Relaxed structures from a DFT study of Pt at the coincidence interface of Cu(111) with Ru(0001)

They can include metastable forms and reference structures, such as a clean host or a free molecule. Learned potentials proposed many of the starting structures, and made any amorphous part.

A periodic cell (Cu107Pt), relaxed in r2SCAN:
108
Lattice="10.727 0 0 0 10.727 0 0 0 10.727" pbc="T T T"
Cu 0.007 0 0
Cu 3.566 0 -0.001
Pt 7.152 0 0.001
Cu 1.787 1.79 0
Cu 5.33 1.819 0
Cu 8.972 1.821 0
Cu 0.006 3.583 0
Cu 3.568 3.582 0
Cu 7.15 3.584 0
Cu 1.788 5.363 0
Cu 5.359 5.364 0
Cu 8.942 5.364 0
Cu 0.007 7.143 0
Cu 3.568 7.144 0
Cu 7.15 7.142 0
Cu 1.788 8.936 0
Cu 5.329 8.907 0
Cu 8.972 8.906 0.001
Cu 1.788 0 1.791
Cu 5.33 0.001 1.821
Cu 8.972 0 1.822
Cu 0.009 1.793 1.793
Cu 3.565 1.793 1.793
Cu 7.151 1.821 1.821
Cu 1.787 3.579 1.791
Cu 5.358 3.584 1.793
Cu 8.944 3.585 1.793
Cu 0.003 5.364 1.79
Cu 3.571 5.362 1.791
Cu 7.151 5.364 1.791
Cu 1.788 7.147 1.791
Cu 5.357 7.141 1.792
Cu 8.944 7.143 1.794
Cu 0.01 8.934 1.794
Cu 3.566 8.934 1.793
Cu 7.149 8.905 1.821
Cu 0.007 -0.001 3.584
Cu 3.568 0 3.583
Cu 7.151 0 3.585
Cu 1.787 1.791 3.579
Cu 5.358 1.793 3.586
Cu 8.944 1.793 3.585
Cu 0.002 3.578 3.578
Cu 3.573 3.578 3.578
Cu 7.151 3.583 3.583
Cu 1.787 5.363 3.578
Cu 5.36 5.363 3.579
Cu 8.941 5.363 3.579
Cu 0.002 7.148 3.578
Cu 3.572 7.148 3.578
Cu 7.15 7.144 3.583
Cu 1.788 8.936 3.58
Cu 5.357 8.934 3.585
Cu 8.943 8.934 3.584
Cu 1.788 0 5.364
Cu 5.36 -0.001 5.364
Cu 8.942 0 5.364
Cu 0.003 1.791 5.364
Cu 3.571 1.79 5.364
Cu 7.151 1.791 5.364
Cu 1.787 3.578 5.363
Cu 5.36 3.579 5.364
Cu 8.941 3.579 5.364
Cu 0.001 5.363 5.363
Cu 3.573 5.363 5.363
Cu 7.151 5.364 5.363
Cu 1.788 7.149 5.363
Cu 5.36 7.148 5.364
Cu 8.942 7.147 5.363
Cu 0.003 8.935 5.363
Cu 3.572 8.936 5.364
Cu 7.151 8.935 5.364
Cu 0.007 -0.001 7.143
Cu 3.568 -0.001 7.145
Cu 7.151 -0.001 7.143
Cu 1.787 1.791 7.148
Cu 5.358 1.793 7.142
Cu 8.944 1.793 7.142
Cu 0.002 3.578 7.149
Cu 3.573 3.578 7.149
Cu 7.151 3.583 7.144
Cu 1.788 5.363 7.149
Cu 5.36 5.364 7.148
Cu 8.942 5.364 7.148
Cu 0.003 7.148 7.149
Cu 3.573 7.148 7.149
Cu 7.151 7.144 7.144
Cu 1.787 8.936 7.147
Cu 5.359 8.934 7.143
Cu 8.944 8.933 7.142
Cu 1.786 -0.001 8.936
Cu 5.331 0 8.908
Cu 8.972 0 8.906
Cu 0.008 1.793 8.934
Cu 3.565 1.793 8.934
Cu 7.151 1.82 8.906
Cu 1.787 3.579 8.936
Cu 5.358 3.584 8.934
Cu 8.944 3.586 8.934
Cu 0.004 5.363 8.936
Cu 3.572 5.363 8.936
Cu 7.15 5.364 8.935
Cu 1.788 7.147 8.936
Cu 5.357 7.142 8.934
Cu 8.944 7.142 8.934
Cu 0.009 8.934 8.934
Cu 3.566 8.934 8.933
Cu 7.151 8.905 8.908

A periodic cell (Cu108Pt), relaxed in r2SCAN:
109
Lattice="10.727 0 0 0 10.727 0 0 0 10.727" pbc="T T T"
Cu 0.07 7.191 0.071
Cu 3.502 7.189 0.071
Pt 1.788 0.04 1.787
Cu 5.438 0.12 1.788
Cu 8.862 0.117 1.786
Cu 7.15 1.834 1.786
Cu 3.61 1.874 1.786
Cu 10.689 1.871 1.786
Cu 1.785 3.642 1.785
Cu 5.45 3.558 1.786
Cu 8.849 3.556 1.785
Cu 3.841 5.264 1.786
Cu 10.453 5.264 1.784
Cu 7.151 5.406 1.786
Cu 1.782 6.108 1.788
Cu 5.394 7.198 1.786
Cu 8.906 7.2 1.786
Cu 1.791 8.203 1.787
Cu 7.148 8.998 1.787
Cu 3.844 9.111 1.788
Cu 10.461 9.109 1.788
Cu 0.071 7.188 3.502
Cu 3.502 7.19 3.501
Cu 3.628 0.086 3.628
Cu 7.151 0.052 3.604
Cu 10.671 0.085 3.629
Cu 5.39 1.843 3.606
Cu 8.911 1.843 3.605
Cu 1.785 1.874 3.609
Cu 3.61 3.602 3.611
Cu 7.15 3.627 3.607
Cu 10.69 3.605 3.609
Cu 5.397 5.416 3.614
Cu 8.901 5.416 3.615
Cu 7.15 7.201 3.584
Cu 5.398 8.986 3.615
Cu 8.903 8.985 3.613
Cu 1.788 5.265 3.846
Cu 1.785 9.109 3.843
Cu 5.384 0.048 5.384
Cu 8.916 0.048 5.384
Cu 1.786 0.119 5.437
Cu 3.604 1.842 5.389
Cu 7.15 1.841 5.384
Cu 10.695 1.843 5.389
Cu 5.382 3.631 5.382
Cu 8.918 3.631 5.383
Cu 3.615 5.416 5.399
Cu 7.15 5.428 5.381
Cu 10.686 5.415 5.399
Cu 1.786 7.199 5.394
Cu 5.352 7.201 5.353
Cu 8.947 7.201 5.353
Cu 3.613 8.986 5.397
Cu 7.15 8.976 5.381
Cu 10.686 8.985 5.399
Cu 1.786 3.557 5.451
Cu 7.15 0.042 7.15
Cu 3.603 0.052 7.149
Cu 10.696 0.052 7.15
Cu 5.382 1.841 7.149
Cu 3.606 3.627 7.15
Cu 7.15 3.636 7.15
Cu 5.381 5.428 7.15
Cu 3.583 7.202 7.15
Cu 7.15 7.203 7.15
Cu 1.786 8.998 7.149
Cu 5.38 8.976 7.149
Cu 1.786 1.834 7.151
Cu 8.917 1.839 7.15
Cu 10.693 3.626 7.151
Cu 1.786 5.405 7.15
Cu 8.918 5.429 7.15
Cu 10.717 7.201 7.15
Cu 8.92 8.975 7.151
Cu 1.786 3.557 8.849
Cu 5.383 0.048 8.915
Cu 8.917 0.048 8.917
Cu 1.787 0.117 8.862
Cu 3.604 1.842 8.909
Cu 7.15 1.839 8.916
Cu 10.695 1.841 8.911
Cu 5.382 3.631 8.917
Cu 8.918 3.631 8.917
Cu 3.614 5.416 8.9
Cu 7.15 5.428 8.918
Cu 10.685 5.416 8.902
Cu 1.786 7.2 8.905
Cu 5.353 7.202 8.947
Cu 8.947 7.202 8.947
Cu 3.613 8.986 8.901
Cu 7.15 8.976 8.919
Cu 10.687 8.985 8.902
Cu 1.786 5.267 10.455
Cu 1.788 9.108 10.458
Cu 3.629 0.084 10.671
Cu 7.148 0.052 10.696
Cu 10.673 0.084 10.672
Cu 5.388 1.843 10.694
Cu 8.911 1.841 10.694
Cu 1.788 1.872 10.69
Cu 3.609 3.604 10.688
Cu 7.15 3.626 10.692
Cu 10.69 3.601 10.689
Cu 5.398 5.415 10.685
Cu 8.902 5.416 10.683
Cu 7.15 7.201 10.716
Cu 5.398 8.986 10.686
Cu 8.902 8.986 10.687

A periodic cell (Cu90PtRu48), relaxed in r2SCAN with the first 25 atoms held:
139
Lattice="8.8487 2.1895 0 -6.3205 6.5684 0 0 0 23.3596" pbc="T T T"
Ru 1.865 1.82 19.224
Ru -0.64 2.51 19.224
Ru 6.286 2.876 19.211
Ru 3.736 3.631 19.201
Ru 1.248 4.398 19.211
Ru -1.245 5.075 19.206
Ru 5.706 5.415 19.201
Ru -3.764 5.81 19.211
Ru 3.176 6.228 19.201
Ru -6.305 6.564 19.224
Ru 0.625 6.946 19.206
Ru -1.931 7.631 19.206
Cu 0.414 1.442 21.442
Cu 3.009 1.428 21.478
Cu 5.542 1.465 21.459
Cu 1.751 3.516 21.503
Cu -0.872 3.696 21.478
Cu 6.797 3.752 21.503
Cu 0.398 5.747 21.459
Cu -4.779 5.815 21.503
Cu -2.171 5.871 21.459
Cu 1.633 7.959 21.478
Cu 4.341 3.645 21.597
Cu -3.459 3.742 21.597
Cu 2.886 5.696 21.597
Cu 1.688 0.727 0.174
Cu -2.115 2.912 0.218
Cu 0.399 2.885 0.174
Cu 2.968 2.89 0.219
Cu 5.528 2.883 0.229
Cu 8.022 2.879 0.173
Cu 1.649 5.043 0.231
Cu -3.389 5.133 0.232
Cu -0.872 5.09 0.188
Cu 0.427 7.244 0.186
Cu -2.087 7.292 0.188
Cu 2.937 7.256 0.218
Cu 4.212 5.083 0.277
Cu -0.839 2.141 2.255
Cu 6.767 2.139 2.259
Cu 1.685 2.162 2.258
Cu 4.229 2.159 2.267
Cu -2.109 4.346 2.268
Cu 0.407 4.332 2.262
Cu 2.946 4.339 2.29
Cu 5.49 4.337 2.287
Cu -5.88 6.537 2.254
Cu -0.834 6.531 2.251
Cu 1.694 6.523 2.267
Cu 4.223 6.542 2.289
Cu -3.36 6.558 2.264
Cu 0.439 1.414 4.328
Cu 2.963 1.427 4.327
Cu 5.496 1.411 4.311
Cu -3.354 3.601 4.335
Cu -0.832 3.591 4.32
Cu 1.689 3.605 4.335
Cu 4.225 3.604 4.335
Cu 6.762 3.591 4.325
Cu -4.61 5.806 4.328
Cu -2.089 5.796 4.312
Cu 0.439 5.789 4.312
Cu 2.967 5.797 4.335
Cu 1.715 7.983 4.317
Cu 1.717 0.687 6.403
Cu -2.082 2.841 6.384
Cu 0.437 2.858 6.404
Cu 2.957 2.878 6.398
Cu 5.493 2.854 6.376
Cu 8.038 2.861 6.395
Cu -0.814 5.043 6.357
Cu -3.336 5.054 6.378
Cu 1.711 5.062 6.387
Cu 4.234 5.054 6.393
Cu -2.086 7.245 6.365
Cu 0.458 7.246 6.352
Cu 2.996 7.257 6.386
Cu 4.198 2.124 8.426
Cu 6.76 2.117 8.418
Cu -2.042 4.284 8.403
Cu 0.471 4.321 8.443
Cu 5.489 4.276 8.431
Cu -3.328 6.491 8.444
Cu -0.796 6.499 8.367
Cu 1.754 6.54 8.415
Cu 4.263 6.51 8.445
Cu -0.817 2.105 8.491
Cu 1.702 2.136 8.493
Cu 2.975 4.339 8.474
Cu -5.848 6.52 8.476
Cu 5.403 1.346 10.413
Cu -1.948 5.702 10.428
Cu 0.536 5.868 10.422
Cu 2.936 1.276 10.53
Cu 6.708 3.495 10.532
Cu -0.65 3.58 10.544
Cu 1.664 8.051 10.506
Cu 0.453 1.392 10.591
Pt -3.267 3.527 10.571
Cu 4.164 3.511 10.565
Cu 1.77 3.619 10.555
Cu -4.604 5.751 10.552
Cu 2.976 5.856 10.562
Ru 1.471 0.37 12.816
Ru 3.384 2.195 12.825
Ru 0.814 2.886 12.814
Ru 7.823 3.25 12.818
Ru -1.712 3.645 12.848
Ru 5.289 4.01 12.828
Ru 2.725 4.693 12.835
Ru 0.18 5.425 12.834
Ru -2.348 6.223 12.832
Ru 2.112 7.241 12.831
Ru -0.384 8.019 12.83
Ru 4.598 6.565 12.856
Ru 1.892 1.812 14.94
Ru -0.641 2.533 14.944
Ru 6.317 2.904 14.937
Ru 3.79 3.638 14.95
Ru 1.259 4.36 14.938
Ru -1.278 5.091 14.925
Ru -3.803 5.823 14.943
Ru 0.629 6.911 14.919
Ru -1.899 7.653 14.916
Ru 2.525 8.736 14.942
Ru 5.675 5.453 14.971
Ru 3.156 6.179 14.966
Ru 3.364 2.17 17.096
Ru 0.833 2.906 17.097
Ru 7.787 3.259 17.105
Ru -1.688 3.63 17.104
Ru 5.257 3.985 17.12
Ru 2.726 4.731 17.12
Ru 0.199 5.462 17.076
Ru -2.315 6.189 17.082
Ru 4.637 6.552 17.122
Ru -4.847 6.916 17.099
Ru 2.098 7.282 17.099
Ru -0.43 8.004 17.076

A periodic cell (Cu90PtRu48), relaxed in r2SCAN with the first 25 atoms held:
139
Lattice="8.8487 2.1895 0 -6.3205 6.5684 0 0 0 23.3596" pbc="T T T"
Ru 1.865 1.82 19.224
Ru -0.64 2.51 19.224
Ru 6.286 2.876 19.211
Ru 3.736 3.631 19.201
Ru 1.248 4.398 19.211
Ru -1.245 5.075 19.206
Ru 5.706 5.415 19.201
Ru -3.764 5.81 19.211
Ru 3.176 6.228 19.201
Ru -6.305 6.564 19.224
Ru 0.625 6.946 19.206
Ru -1.931 7.631 19.206
Cu 0.414 1.442 21.442
Cu 3.009 1.428 21.478
Cu 5.542 1.465 21.459
Cu 1.751 3.516 21.503
Cu -0.872 3.696 21.478
Cu 6.797 3.752 21.503
Cu 0.398 5.747 21.459
Cu -4.779 5.815 21.503
Cu -2.171 5.871 21.459
Cu 1.633 7.959 21.478
Cu 4.341 3.645 21.597
Cu -3.459 3.742 21.597
Cu 2.886 5.696 21.597
Cu 1.685 0.736 0.172
Cu -2.118 2.923 0.217
Cu 0.396 2.896 0.172
Cu 2.966 2.9 0.218
Cu 5.526 2.894 0.23
Cu 8.019 2.889 0.172
Cu -3.393 5.143 0.23
Cu -0.876 5.102 0.187
Cu 1.646 5.053 0.23
Cu -2.09 7.302 0.188
Cu 0.423 7.254 0.187
Cu 2.932 7.266 0.217
Cu 4.21 5.093 0.275
Cu -0.846 2.162 2.25
Cu 1.678 2.181 2.25
Cu 4.224 2.179 2.266
Cu 6.762 2.158 2.26
Cu -2.117 4.368 2.267
Cu 0.399 4.353 2.261
Cu 2.942 4.359 2.286
Cu 5.485 4.358 2.286
Cu 1.687 6.541 2.267
Cu -5.888 6.555 2.251
Cu -3.366 6.576 2.261
Cu -0.841 6.552 2.253
Cu 4.215 6.56 2.287
Cu 0.428 1.444 4.316
Cu 5.488 1.442 4.315
Cu 2.954 1.456 4.316
Cu -3.366 3.631 4.334
Cu -0.846 3.624 4.318
Cu 1.681 3.635 4.324
Cu 4.219 3.635 4.334
Cu 6.753 3.622 4.323
Cu -4.622 5.831 4.322
Cu -2.101 5.825 4.316
Cu 0.426 5.819 4.316
Cu 2.957 5.822 4.335
Cu 1.705 8.008 4.316
Cu 1.703 0.721 6.38
Cu -2.102 2.885 6.384
Cu 0.424 2.902 6.381
Cu 2.949 2.917 6.383
Cu 5.486 2.901 6.38
Cu 8.025 2.896 6.38
Cu -3.354 5.088 6.381
Cu -0.833 5.083 6.365
Cu 1.697 5.097 6.382
Cu 4.224 5.092 6.399
Cu -2.099 7.288 6.364
Cu 0.443 7.284 6.363
Cu 2.981 7.285 6.383
Cu -0.846 2.169 8.443
Cu 1.708 2.191 8.441
Cu 4.196 2.184 8.42
Cu 6.742 2.178 8.424
Cu -2.082 4.327 8.427
Cu 0.452 4.375 8.431
Cu -5.866 6.536 8.44
Cu -3.347 6.531 8.426
Cu -0.823 6.551 8.383
Cu 1.731 6.576 8.423
Cu 5.473 4.348 8.469
Cu 2.963 4.386 8.469
Cu 4.254 6.54 8.469
Cu 5.393 1.435 10.421
Cu -2.013 5.74 10.429
Cu 0.492 5.924 10.431
Cu 2.976 1.318 10.505
Cu -0.719 3.702 10.516
Cu 1.596 8.07 10.508
Pt 0.438 1.442 10.564
Cu -3.302 3.595 10.57
Cu 4.168 3.611 10.566
Cu 1.76 3.699 10.556
Cu 6.669 3.651 10.554
Cu -4.577 5.739 10.553
Cu 2.985 5.887 10.572
Ru 1.476 0.364 12.828
Ru 3.397 2.192 12.827
Ru 0.819 2.884 12.827
Ru 7.818 3.244 12.825
Ru -1.722 3.634 12.829
Ru 5.293 4.005 12.833
Ru 2.738 4.689 12.834
Ru 0.186 5.412 12.839
Ru -2.343 6.214 12.841
Ru 4.607 6.556 12.834
Ru 2.112 7.234 12.827
Ru -0.381 8.003 12.839
Ru 1.895 1.809 14.941
Ru -0.643 2.53 14.941
Ru 6.311 2.897 14.946
Ru 1.263 4.362 14.947
Ru -1.275 5.084 14.923
Ru -3.793 5.811 14.949
Ru 0.634 6.907 14.923
Ru -1.898 7.648 14.921
Ru 2.529 8.729 14.941
Ru 3.787 3.635 14.959
Ru 5.678 5.446 14.96
Ru 3.164 6.178 14.962
Ru 3.365 2.167 17.101
Ru 0.834 2.905 17.099
Ru 7.787 3.257 17.099
Ru -1.688 3.628 17.101
Ru 5.258 3.985 17.119
Ru 2.728 4.731 17.118
Ru 0.199 5.46 17.079
Ru -2.314 6.185 17.08
Ru 4.639 6.549 17.119
Ru -4.843 6.914 17.1
Ru 2.1 7.279 17.101
Ru -0.429 8 17.08

A periodic cell (Cu90PtRu48), relaxed in r2SCAN with the first 25 atoms held:
139
Lattice="8.8487 2.1895 0 -6.3205 6.5684 0 0 0 23.3596" pbc="T T T"
Ru 1.865 1.82 19.224
Ru -0.64 2.51 19.224
Ru 6.286 2.876 19.211
Ru 3.736 3.631 19.201
Ru 1.248 4.398 19.211
Ru -1.245 5.075 19.206
Ru 5.706 5.415 19.201
Ru -3.764 5.81 19.211
Ru 3.176 6.228 19.201
Ru -6.305 6.564 19.224
Ru 0.625 6.946 19.206
Ru -1.931 7.631 19.206
Cu 0.414 1.442 21.442
Cu 3.009 1.428 21.478
Cu 5.542 1.465 21.459
Cu 1.751 3.516 21.503
Cu -0.872 3.696 21.478
Cu 6.797 3.752 21.503
Cu 0.398 5.747 21.459
Cu -4.779 5.815 21.503
Cu -2.171 5.871 21.459
Cu 1.633 7.959 21.478
Cu 4.341 3.645 21.597
Cu -3.459 3.742 21.597
Cu 2.886 5.696 21.597
Cu 1.686 0.74 0.171
Cu -2.117 2.928 0.217
Cu 0.397 2.901 0.174
Cu 2.967 2.904 0.218
Cu 5.527 2.899 0.23
Cu 8.021 2.894 0.172
Cu -3.391 5.146 0.23
Cu -0.874 5.106 0.189
Cu 1.647 5.057 0.231
Cu -2.088 7.306 0.187
Cu 0.424 7.258 0.188
Cu 2.933 7.27 0.217
Cu 4.21 5.096 0.276
Cu -0.843 2.172 2.253
Cu 1.682 2.189 2.251
Cu 4.228 2.187 2.266
Cu 6.766 2.169 2.259
Cu -2.113 4.375 2.271
Cu 0.402 4.362 2.266
Cu 2.943 4.366 2.288
Cu 5.487 4.367 2.288
Cu 1.689 6.549 2.267
Cu -5.884 6.563 2.251
Cu -3.363 6.584 2.259
Cu -0.839 6.561 2.255
Cu 4.218 6.568 2.286
Cu 0.432 1.458 4.318
Cu 2.961 1.468 4.317
Cu 5.496 1.457 4.314
Cu -3.363 3.644 4.338
Cu -0.841 3.636 4.328
Cu 1.683 3.643 4.33
Cu 4.222 3.646 4.334
Cu 6.755 3.637 4.327
Cu -4.615 5.843 4.321
Cu -2.097 5.838 4.318
Cu 0.43 5.832 4.319
Cu 2.96 5.832 4.335
Cu 1.708 8.022 4.314
Cu 1.727 0.75 6.367
Cu -2.1 2.904 6.395
Cu 0.425 2.919 6.399
Cu 2.953 2.934 6.387
Cu 5.486 2.916 6.383
Cu 8.013 2.924 6.373
Cu -3.344 5.104 6.386
Cu -0.829 5.1 6.373
Cu 1.696 5.106 6.386
Cu 4.229 5.103 6.402
Cu -2.083 7.306 6.362
Cu 0.447 7.299 6.364
Cu 2.985 7.284 6.365
Cu 4.191 2.207 8.427
Cu 6.717 2.197 8.448
Cu -2.067 4.339 8.438
Cu -3.293 6.552 8.439
Cu -0.816 6.572 8.39
Cu 1.717 6.566 8.432
Cu -0.844 2.211 8.495
Cu 1.71 2.249 8.487
Cu 0.45 4.402 8.452
Cu 2.965 4.405 8.478
Cu 5.477 4.362 8.479
Cu 4.282 6.528 8.482
Pt -5.851 6.575 8.496
Cu 5.355 1.459 10.434
Cu -1.991 5.745 10.438
Cu 2.901 1.348 10.52
Cu -0.689 3.673 10.543
Cu 0.499 5.966 10.451
Cu 0.436 1.481 10.624
Cu -3.282 3.6 10.58
Cu 4.156 3.631 10.569
Cu 1.746 3.709 10.562
Cu 6.69 3.672 10.565
Cu -4.549 5.757 10.592
Cu 2.989 5.913 10.583
Cu 1.605 8.143 10.576
Ru 1.47 0.365 12.827
Ru 3.397 2.19 12.824
Ru 0.823 2.881 12.815
Ru 7.818 3.245 12.825
Ru -1.718 3.627 12.831
Ru 5.293 4.001 12.831
Ru 2.738 4.691 12.833
Ru 0.186 5.407 12.838
Ru -2.347 6.213 12.836
Ru 4.608 6.555 12.834
Ru 2.115 7.236 12.841
Ru -0.374 8 12.833
Ru 1.896 1.808 14.94
Ru -0.64 2.53 14.942
Ru 6.317 2.897 14.938
Ru 1.263 4.356 14.943
Ru -1.277 5.084 14.921
Ru -3.798 5.815 14.941
Ru 0.633 6.903 14.925
Ru -1.897 7.647 14.918
Ru 2.528 8.73 14.948
Ru 3.791 3.633 14.958
Ru 5.678 5.446 14.963
Ru 3.164 6.173 14.965
Ru 3.365 2.166 17.099
Ru 0.835 2.903 17.098
Ru 7.787 3.258 17.1
Ru -1.687 3.628 17.1
Ru 5.258 3.984 17.117
Ru 2.728 4.729 17.118
Ru 0.199 5.458 17.078
Ru -2.314 6.184 17.079
Ru 4.64 6.549 17.119
Ru -4.844 6.914 17.1
Ru 2.1 7.279 17.101
Ru -0.429 8 17.078

A periodic cell (Cu90PtRu48), relaxed in r2SCAN with the first 25 atoms held:
139
Lattice="8.8487 2.1895 0 -6.3205 6.5684 0 0 0 23.3596" pbc="T T T"
Ru 1.865 1.82 19.224
Ru -0.64 2.51 19.224
Ru 6.286 2.876 19.211
Ru 3.736 3.631 19.201
Ru 1.248 4.398 19.211
Ru -1.245 5.075 19.206
Ru 5.706 5.415 19.201
Ru -3.764 5.81 19.211
Ru 3.176 6.228 19.201
Ru -6.305 6.564 19.224
Ru 0.625 6.946 19.206
Ru -1.931 7.631 19.206
Cu 0.414 1.442 21.442
Cu 3.009 1.428 21.478
Cu 5.542 1.465 21.459
Cu 1.751 3.516 21.503
Cu -0.872 3.696 21.478
Cu 6.797 3.752 21.503
Cu 0.398 5.747 21.459
Cu -4.779 5.815 21.503
Cu -2.171 5.871 21.459
Cu 1.633 7.959 21.478
Cu 4.341 3.645 21.597
Cu -3.459 3.742 21.597
Cu 2.886 5.696 21.597
Cu 1.685 0.737 0.173
Cu -2.116 2.923 0.217
Cu 0.396 2.896 0.174
Cu 2.965 2.901 0.217
Cu 5.527 2.894 0.23
Cu 8.021 2.89 0.175
Cu -3.391 5.143 0.229
Cu -0.875 5.104 0.186
Cu 1.646 5.055 0.23
Cu -2.09 7.303 0.187
Cu 0.424 7.256 0.187
Cu 2.934 7.269 0.219
Cu 4.211 5.094 0.275
Cu -0.844 2.164 2.258
Cu 1.679 2.182 2.253
Cu 4.224 2.18 2.264
Cu 6.765 2.161 2.264
Cu -2.111 4.369 2.266
Cu 0.401 4.356 2.259
Cu 2.943 4.362 2.284
Cu 5.488 4.358 2.285
Cu 1.689 6.546 2.266
Cu -5.885 6.557 2.258
Cu -3.366 6.577 2.261
Cu -0.84 6.556 2.251
Cu 4.219 6.563 2.285
Cu 0.432 1.446 4.331
Cu 5.488 1.448 4.313
Cu 2.953 1.454 4.318
Cu -3.353 3.634 4.33
Cu -0.837 3.627 4.323
Cu 1.68 3.637 4.322
Cu 4.222 3.635 4.327
Cu 6.758 3.624 4.333
Cu -4.618 5.831 4.33
Cu -2.098 5.828 4.31
Cu 0.425 5.827 4.311
Cu 2.962 5.83 4.328
Cu 1.708 8.013 4.325
Cu 1.702 0.718 6.401
Cu -2.082 2.885 6.393
Cu 0.427 2.899 6.401
Cu 2.947 2.898 6.362
Cu 5.49 2.902 6.383
Cu 8.032 2.898 6.408
Cu -3.342 5.094 6.383
Cu -0.833 5.088 6.362
Cu 1.677 5.118 6.356
Cu 4.253 5.108 6.364
Cu -2.096 7.286 6.359
Cu 0.439 7.298 6.364
Cu 2.984 7.297 6.393
Cu 4.203 2.149 8.427
Cu 6.747 2.185 8.447
Cu -2.068 4.321 8.436
Cu 0.408 4.379 8.449
Cu -3.339 6.533 8.445
Cu -0.824 6.556 8.384
Cu 1.714 6.635 8.434
Cu -0.825 2.153 8.498
Cu 1.672 2.155 8.494
Cu 5.521 4.349 8.476
Pt 2.962 4.396 8.473
Cu -5.857 6.565 8.496
Cu 4.283 6.582 8.477
Cu 5.384 1.428 10.431
Cu -1.991 5.721 10.437
Cu 0.504 5.944 10.442
Cu 2.921 1.318 10.532
Cu -0.694 3.638 10.542
Cu 1.635 8.135 10.537
Cu 0.443 1.439 10.602
Cu -3.289 3.595 10.579
Cu 4.175 3.596 10.606
Cu 1.739 3.664 10.596
Cu 6.7 3.658 10.565
Cu -4.575 5.768 10.562
Cu 2.987 5.921 10.607
Ru 1.472 0.364 12.819
Ru 3.392 2.189 12.834
Ru 0.819 2.88 12.82
Ru 7.819 3.245 12.819
Ru -1.72 3.629 12.832
Ru 5.295 4.003 12.839
Ru 2.737 4.69 12.842
Ru 0.184 5.409 12.836
Ru -2.346 6.215 12.837
Ru 4.608 6.556 12.834
Ru 2.112 7.237 12.828
Ru -0.381 8.004 12.838
Ru 1.893 1.806 14.942
Ru -0.644 2.529 14.946
Ru 6.318 2.897 14.942
Ru 1.26 4.354 14.941
Ru -1.277 5.084 14.922
Ru -3.799 5.815 14.943
Ru 0.633 6.904 14.921
Ru -1.898 7.648 14.92
Ru 2.528 8.731 14.945
Ru 3.79 3.634 14.962
Ru 5.677 5.45 14.962
Ru 3.162 6.176 14.963
Ru 3.364 2.166 17.101
Ru 0.834 2.903 17.099
Ru 7.788 3.257 17.099
Ru -1.688 3.628 17.101
Ru 5.259 3.984 17.119
Ru 2.727 4.73 17.116
Ru 0.199 5.459 17.078
Ru -2.314 6.185 17.078
Ru 4.638 6.549 17.119
Ru -4.845 6.914 17.101
Ru 2.099 7.28 17.1
Ru -0.429 7.999 17.079
